Relaxed crystal structures

Ag2HgSnTe3S (Cm), relaxed in r2SCAN:
{"group": "Cm", "cell": {"a": 8.81, "b": 9, "c": 7.679, "beta": 124.55}, "sites": [["Ag", "4b", 0, 0.2215, 0], ["Hg", "2a", 0.5117, 0, 0.4728], ["Sn", "2a", 0.0144, 0, 0.4635], ["Te", "2a", 0.6274, 0, 0.1955], ["Te", "4b", 0.121, 0.2441, 0.7318], ["S", "2a", 0.1323, 0, 0.2414]]}

AgIn2AsSe2 (I-4m2), relaxed in r2SCAN:
{"group": "I-4m2", "cell": {"a": 4.27, "c": 18.586}, "sites": [["Ag", "2a", 0, 0, 0], ["In", "4e", 0, 0, 0.3325], ["As", "2c", 0, 0.5, 0.25], ["Se", "4f", 0, 0.5, 0.5846]]}

AgIn2AsSe2 (Cc), relaxed in r2SCAN:
{"group": "Cc", "cell": {"a": 7.423, "b": 12.992, "c": 7.412, "beta": 108.28}, "sites": [["Ag", "4a", 0, 0.0837, 0], ["In", "4a", 0.0051, 0.4247, -0.0001], ["In", "4a", -0.0045, 0.7438, 0.0163], ["As", "4a", 0.3632, 0.0812, 0.1311], ["Se", "4a", 0.3756, 0.4143, 0.1247], ["Se", "4a", 0.3769, 0.7541, 0.1329]]}
